Relaxed structures from a DFT study of CH3C(CH3)CH3 adsorbed on Ru(10-15)

They can include metastable forms and reference structures, such as a clean host or a free molecule. Learned potentials proposed many of the starting structures, and made any amorphous part.

A slab (C4H9Ru80), relaxed in rev-vdW-DF2 with the first 40 atoms held:
93
Lattice="12.5651 0 0 -1.1695 10.7792 0 0 0 25" pbc="T T F"
Ru 6.883 0.747 6
Ru 6.591 3.442 6
Ru 6.299 6.136 6
Ru 6.006 8.831 6
Ru 0.308 0.034 6.134
Ru 0.016 2.728 6.134
Ru -0.276 5.423 6.134
Ru -0.569 8.118 6.134
Ru 4.544 1.856 6.803
Ru 4.252 4.551 6.803
Ru 3.96 7.246 6.803
Ru 3.667 9.941 6.803
Ru 10.535 1.143 6.937
Ru 10.242 3.838 6.937
Ru 9.95 6.533 6.937
Ru 9.657 9.227 6.937
Ru 2.498 0.271 7.607
Ru 2.205 2.966 7.607
Ru 1.913 5.661 7.607
Ru 1.621 8.355 7.607
Ru 8.196 2.252 7.741
Ru 7.903 4.947 7.741
Ru 7.611 7.642 7.741
Ru 7.318 10.337 7.741
Ru 0.159 1.381 8.411
Ru -0.134 4.075 8.411
Ru -0.426 6.77 8.411
Ru -0.718 9.465 8.411
Ru 6.149 0.667 8.544
Ru 5.857 3.362 8.544
Ru 5.564 6.057 8.544
Ru 5.272 8.752 8.544
Ru 10.385 2.49 9.214
Ru 10.092 5.185 9.214
Ru 9.8 7.88 9.214
Ru 9.508 10.574 9.214
Ru 3.81 1.777 9.348
Ru 3.518 4.471 9.348
Ru 3.225 7.166 9.348
Ru 2.933 9.861 9.348
Ru 8.349 0.905 10.008
Ru 8.054 3.601 10.007
Ru 7.762 6.297 10.005
Ru 7.473 8.991 10.01
Ru 1.767 0.195 10.115
Ru 1.474 2.886 10.112
Ru 1.181 5.582 10.113
Ru 0.891 8.273 10.113
Ru 6.002 2.016 10.795
Ru 5.708 4.71 10.795
Ru 5.42 7.404 10.793
Ru 5.123 10.099 10.794
Ru 11.975 1.295 10.945
Ru 11.681 4.004 10.945
Ru 11.38 6.683 10.943
Ru 11.091 9.387 10.936
Ru 3.927 0.425 11.647
Ru 3.636 3.119 11.646
Ru 3.341 5.815 11.647
Ru 3.052 8.513 11.643
Ru 9.629 2.41 11.719
Ru 9.354 5.101 11.718
Ru 9.051 7.794 11.737
Ru 8.749 10.494 11.744
Ru 1.581 1.533 12.325
Ru 1.298 4.238 12.318
Ru 0.995 6.923 12.329
Ru 0.709 9.617 12.319
Ru 7.552 0.82 12.468
Ru 7.255 3.511 12.47
Ru 6.964 6.212 12.468
Ru 6.673 8.905 12.471
Ru 11.891 2.646 13.115
Ru 11.67 5.322 13.144
Ru 11.305 8.075 13.089
Ru 11.021 10.717 13.088
Ru 5.326 1.941 13.231
Ru 5.034 4.637 13.229
Ru 4.738 7.33 13.228
Ru 4.448 10.026 13.232
H 10.281 2.926 14.852
H 8.944 5.058 14.909
H 12.122 2.958 15.143
C 11.116 4.938 15.165
H 9.708 6.61 15.316
C 11.117 3.433 15.381
C 9.749 5.524 15.5
H 0.656 5.199 15.754
H -0.309 6.693 15.83
C -0.341 5.604 15.985
H 11 3.156 16.45
H 9.526 5.358 16.575
H -0.535 5.43 17.065

A slab (C4H9Ru80), relaxed in rev-vdW-DF2 with the first 40 atoms held:
93
Lattice="12.5651 0 0 -1.1695 10.7792 0 0 0 25" pbc="T T F"
Ru 6.883 0.747 6
Ru 6.591 3.442 6
Ru 6.299 6.136 6
Ru 6.006 8.831 6
Ru 0.308 0.034 6.134
Ru 0.016 2.728 6.134
Ru -0.276 5.423 6.134
Ru -0.569 8.118 6.134
Ru 4.544 1.856 6.803
Ru 4.252 4.551 6.803
Ru 3.96 7.246 6.803
Ru 3.667 9.941 6.803
Ru 10.535 1.143 6.937
Ru 10.242 3.838 6.937
Ru 9.95 6.533 6.937
Ru 9.657 9.227 6.937
Ru 2.498 0.271 7.607
Ru 2.205 2.966 7.607
Ru 1.913 5.661 7.607
Ru 1.621 8.355 7.607
Ru 8.196 2.252 7.741
Ru 7.903 4.947 7.741
Ru 7.611 7.642 7.741
Ru 7.318 10.337 7.741
Ru 0.159 1.381 8.411
Ru -0.134 4.075 8.411
Ru -0.426 6.77 8.411
Ru -0.718 9.465 8.411
Ru 6.149 0.667 8.544
Ru 5.857 3.362 8.544
Ru 5.564 6.057 8.544
Ru 5.272 8.752 8.544
Ru 10.385 2.49 9.214
Ru 10.092 5.185 9.214
Ru 9.8 7.88 9.214
Ru 9.508 10.574 9.214
Ru 3.81 1.777 9.348
Ru 3.518 4.471 9.348
Ru 3.225 7.166 9.348
Ru 2.933 9.861 9.348
Ru 8.346 0.908 10.005
Ru 8.058 3.6 10.01
Ru 7.763 6.292 10.006
Ru 7.469 8.991 10.005
Ru 1.761 0.193 10.113
Ru 1.478 2.885 10.116
Ru 1.183 5.586 10.112
Ru 0.89 8.279 10.12
Ru 6.006 2.014 10.793
Ru 5.711 4.711 10.793
Ru 5.418 7.403 10.793
Ru 5.123 10.099 10.793
Ru 11.675 3.991 10.934
Ru 11.389 6.688 10.939
Ru 11.974 1.287 10.958
Ru 11.1 9.392 10.954
Ru 3.925 0.423 11.649
Ru 3.639 3.127 11.64
Ru 3.344 5.816 11.645
Ru 3.047 8.51 11.646
Ru 9.633 2.401 11.741
Ru 9.332 5.105 11.745
Ru 9.038 7.791 11.714
Ru 8.755 10.483 11.723
Ru 1.616 1.575 12.317
Ru 1.293 4.227 12.318
Ru 0.989 6.925 12.327
Ru 0.726 9.607 12.316
Ru 7.55 0.821 12.468
Ru 7.256 3.514 12.471
Ru 6.966 6.21 12.47
Ru 6.668 8.901 12.466
Ru 11.902 2.702 13.08
Ru 11.6 5.325 13.079
Ru 11.292 8.025 13.1
Ru 5.32 1.94 13.228
Ru 5.031 4.636 13.231
Ru 4.738 7.331 13.229
Ru 4.447 10.025 13.229
Ru 11.035 10.706 13.188
H 0.668 0.583 14.623
H 9.442 8.106 14.857
H 8.053 10.254 14.911
H 11.277 8.185 15.121
C 10.214 10.141 15.075
H 10 1.043 15.208
C 10.265 8.654 15.35
C 8.878 10.749 15.448
C 0.03 0.123 15.518
H -0.374 10.293 16.02
H 12.362 1.029 16.094
H 10.185 8.433 16.435
H 8.698 10.627 16.535

A slab (C4H9Ru80), relaxed in rev-vdW-DF2 with the first 40 atoms held:
93
Lattice="12.5651 0 0 -1.1695 10.7792 0 0 0 25" pbc="T T F"
Ru 6.883 0.747 6
Ru 6.591 3.442 6
Ru 6.299 6.136 6
Ru 6.006 8.831 6
Ru 0.308 0.034 6.134
Ru 0.016 2.728 6.134
Ru -0.276 5.423 6.134
Ru -0.569 8.118 6.134
Ru 4.544 1.856 6.803
Ru 4.252 4.551 6.803
Ru 3.96 7.246 6.803
Ru 3.667 9.941 6.803
Ru 10.535 1.143 6.937
Ru 10.242 3.838 6.937
Ru 9.95 6.533 6.937
Ru 9.657 9.227 6.937
Ru 2.498 0.271 7.607
Ru 2.205 2.966 7.607
Ru 1.913 5.661 7.607
Ru 1.621 8.355 7.607
Ru 8.196 2.252 7.741
Ru 7.903 4.947 7.741
Ru 7.611 7.642 7.741
Ru 7.318 10.337 7.741
Ru 0.159 1.381 8.411
Ru -0.134 4.075 8.411
Ru -0.426 6.77 8.411
Ru -0.718 9.465 8.411
Ru 6.149 0.667 8.544
Ru 5.857 3.362 8.544
Ru 5.564 6.057 8.544
Ru 5.272 8.752 8.544
Ru 10.385 2.49 9.214
Ru 10.092 5.185 9.214
Ru 9.8 7.88 9.214
Ru 9.508 10.574 9.214
Ru 3.81 1.777 9.348
Ru 3.518 4.471 9.348
Ru 3.225 7.166 9.348
Ru 2.933 9.861 9.348
Ru 8.346 0.904 10.003
Ru 8.054 3.6 10.006
Ru 7.762 6.299 10.006
Ru 7.474 8.992 10.009
Ru 1.77 0.193 10.116
Ru 1.469 2.883 10.113
Ru 1.183 5.577 10.12
Ru 0.892 8.271 10.112
Ru 6.003 2.016 10.792
Ru 5.707 4.71 10.793
Ru 5.418 7.407 10.792
Ru 5.129 10.1 10.795
Ru 11.389 6.689 10.938
Ru 11.089 9.386 10.934
Ru 11.971 1.312 10.958
Ru 11.686 3.987 10.954
Ru 3.932 0.422 11.64
Ru 3.632 3.123 11.649
Ru 3.34 5.816 11.646
Ru 3.051 8.511 11.645
Ru 9.629 2.417 11.724
Ru 9.329 5.108 11.714
Ru 9.041 7.795 11.744
Ru 8.754 10.5 11.741
Ru 1.624 1.501 12.317
Ru 1.309 4.245 12.317
Ru 0.99 6.92 12.327
Ru 0.707 9.62 12.318
Ru 7.549 0.821 12.467
Ru 7.253 3.52 12.467
Ru 6.963 6.21 12.468
Ru 6.673 8.905 12.471
Ru 11.582 5.364 13.1
Ru 11.303 8.066 13.079
Ru 11.034 10.693 13.08
Ru 5.322 1.941 13.227
Ru 11.905 2.689 13.187
Ru 5.031 4.639 13.23
Ru 4.736 7.331 13.229
Ru 4.447 10.026 13.231
H 0.487 2.27 14.622
H 8.895 2.491 14.912
H 9.794 4.886 14.863
C 10.982 3.062 15.075
H 11.604 5.2 15.121
H 9.989 1.125 15.206
C 9.807 2.182 15.447
C 10.715 4.526 15.353
C -0.236 2.577 15.517
H 0.38 3.334 16.024
H 12.295 1.639 16.088
H 10.594 4.723 16.439
H 9.606 2.262 16.535

A slab (C4H9Ru80), relaxed in rev-vdW-DF2 with the first 40 atoms held:
93
Lattice="12.5651 0 0 -1.1695 10.7792 0 0 0 25" pbc="T T F"
Ru 6.883 0.747 6
Ru 6.591 3.442 6
Ru 6.299 6.136 6
Ru 6.006 8.831 6
Ru 0.308 0.034 6.134
Ru 0.016 2.728 6.134
Ru -0.276 5.423 6.134
Ru -0.569 8.118 6.134
Ru 4.544 1.856 6.803
Ru 4.252 4.551 6.803
Ru 3.96 7.246 6.803
Ru 3.667 9.941 6.803
Ru 10.535 1.143 6.937
Ru 10.242 3.838 6.937
Ru 9.95 6.533 6.937
Ru 9.657 9.227 6.937
Ru 2.498 0.271 7.607
Ru 2.205 2.966 7.607
Ru 1.913 5.661 7.607
Ru 1.621 8.355 7.607
Ru 8.196 2.252 7.741
Ru 7.903 4.947 7.741
Ru 7.611 7.642 7.741
Ru 7.318 10.337 7.741
Ru 0.159 1.381 8.411
Ru -0.134 4.075 8.411
Ru -0.426 6.77 8.411
Ru -0.718 9.465 8.411
Ru 6.149 0.667 8.544
Ru 5.857 3.362 8.544
Ru 5.564 6.057 8.544
Ru 5.272 8.752 8.544
Ru 10.385 2.49 9.214
Ru 10.092 5.185 9.214
Ru 9.8 7.88 9.214
Ru 9.508 10.574 9.214
Ru 3.81 1.777 9.348
Ru 3.518 4.471 9.348
Ru 3.225 7.166 9.348
Ru 2.933 9.861 9.348
Ru 8.348 0.905 10.011
Ru 8.052 3.601 10.008
Ru 7.762 6.298 10.009
Ru 7.472 8.992 10.007
Ru 1.767 0.191 10.118
Ru 1.471 2.883 10.116
Ru 1.184 5.575 10.119
Ru 0.892 8.276 10.111
Ru 6.002 2.016 10.795
Ru 5.71 4.709 10.795
Ru 5.419 7.405 10.794
Ru 5.128 10.098 10.794
Ru 11.668 4.003 10.921
Ru 11.38 6.692 10.936
Ru 11.098 9.379 10.94
Ru 11.976 1.324 10.95
Ru 3.932 0.421 11.642
Ru 3.336 5.811 11.647
Ru 3.052 8.508 11.647
Ru 9.624 2.408 11.718
Ru 3.631 3.12 11.654
Ru 9.335 5.108 11.725
Ru 9.04 7.8 11.743
Ru 8.748 10.495 11.732
Ru 1.607 1.528 12.318
Ru 1.282 4.225 12.326
Ru 0.995 6.916 12.319
Ru 0.708 9.612 12.318
Ru 7.55 0.818 12.473
Ru 7.256 3.514 12.473
Ru 6.961 6.209 12.471
Ru 6.677 8.906 12.471
Ru 11.602 5.377 13.075
Ru 11.309 8.027 13.079
Ru 11.032 10.717 13.095
Ru 5.322 1.94 13.23
Ru 11.871 2.603 13.191
Ru 5.027 4.637 13.231
Ru 4.734 7.328 13.229
Ru 4.448 10.024 13.23
H 10.735 3.537 14.371
H -1.065 10.64 15.062
C 12.209 2.025 15.229
H 10.877 0.275 15.258
H 1.798 1.857 15.448
C 11.054 2.957 15.385
C 11.906 0.572 15.523
H 1.194 3.525 15.55
H 10.101 2.478 15.652
C 0.967 2.482 15.814
H 11.263 3.823 16.029
H 12.048 0.327 16.595
H 0.944 2.4 16.919

A slab (C4H9Ru80), relaxed in rev-vdW-DF2 with the first 40 atoms held:
93
Lattice="12.5651 0 0 -1.1695 10.7792 0 0 0 25" pbc="T T F"
Ru 6.883 0.747 6
Ru 6.591 3.442 6
Ru 6.299 6.136 6
Ru 6.006 8.831 6
Ru 0.308 0.034 6.134
Ru 0.016 2.728 6.134
Ru -0.276 5.423 6.134
Ru -0.569 8.118 6.134
Ru 4.544 1.856 6.803
Ru 4.252 4.551 6.803
Ru 3.96 7.246 6.803
Ru 3.667 9.941 6.803
Ru 10.535 1.143 6.937
Ru 10.242 3.838 6.937
Ru 9.95 6.533 6.937
Ru 9.657 9.227 6.937
Ru 2.498 0.271 7.607
Ru 2.205 2.966 7.607
Ru 1.913 5.661 7.607
Ru 1.621 8.355 7.607
Ru 8.196 2.252 7.741
Ru 7.903 4.947 7.741
Ru 7.611 7.642 7.741
Ru 7.318 10.337 7.741
Ru 0.159 1.381 8.411
Ru -0.134 4.075 8.411
Ru -0.426 6.77 8.411
Ru -0.718 9.465 8.411
Ru 6.149 0.667 8.544
Ru 5.857 3.362 8.544
Ru 5.564 6.057 8.544
Ru 5.272 8.752 8.544
Ru 10.385 2.49 9.214
Ru 10.092 5.185 9.214
Ru 9.8 7.88 9.214
Ru 9.508 10.574 9.214
Ru 3.81 1.777 9.348
Ru 3.518 4.471 9.348
Ru 3.225 7.166 9.348
Ru 2.933 9.861 9.348
Ru 8.347 0.906 10.007
Ru 8.054 3.602 10.005
Ru 7.765 6.296 10.01
Ru 7.472 8.989 10.008
Ru 1.767 0.191 10.112
Ru 1.473 2.887 10.113
Ru 1.183 5.578 10.113
Ru 0.89 8.279 10.115
Ru 6.001 2.015 10.795
Ru 5.712 4.709 10.793
Ru 5.416 7.404 10.794
Ru 5.125 10.1 10.795
Ru 11.974 1.309 10.944
Ru 11.672 3.989 10.943
Ru 11.383 6.692 10.936
Ru 11.098 9.379 10.944
Ru 3.928 0.424 11.646
Ru 3.634 3.12 11.647
Ru 3.345 5.818 11.643
Ru 3.05 8.509 11.647
Ru 9.647 2.406 11.718
Ru 9.343 5.099 11.737
Ru 9.041 7.8 11.744
Ru 8.752 10.494 11.719
Ru 1.59 1.543 12.318
Ru 1.287 4.228 12.329
Ru 1.001 6.922 12.319
Ru 0.704 9.617 12.325
Ru 7.547 0.817 12.47
Ru 7.256 3.517 12.468
Ru 6.965 6.21 12.471
Ru 6.675 8.905 12.468
Ru 11.963 2.626 13.145
Ru 11.598 5.38 13.09
Ru 11.313 8.023 13.088
Ru 11.012 10.73 13.114
Ru 5.327 1.942 13.229
Ru 5.031 4.635 13.228
Ru 4.74 7.331 13.232
Ru 4.449 10.025 13.231
H 10.566 0.231 14.853
H 9.243 2.374 14.918
H 12.408 0.25 15.139
C 11.415 2.237 15.167
H 10.02 3.919 15.326
C 11.406 0.732 15.38
C 10.053 2.833 15.507
H 0.959 2.482 15.75
H 0.004 3.983 15.833
C -0.035 2.893 15.986
H 11.291 0.455 16.449
H 9.832 2.666 16.582
H -0.226 2.718 17.065
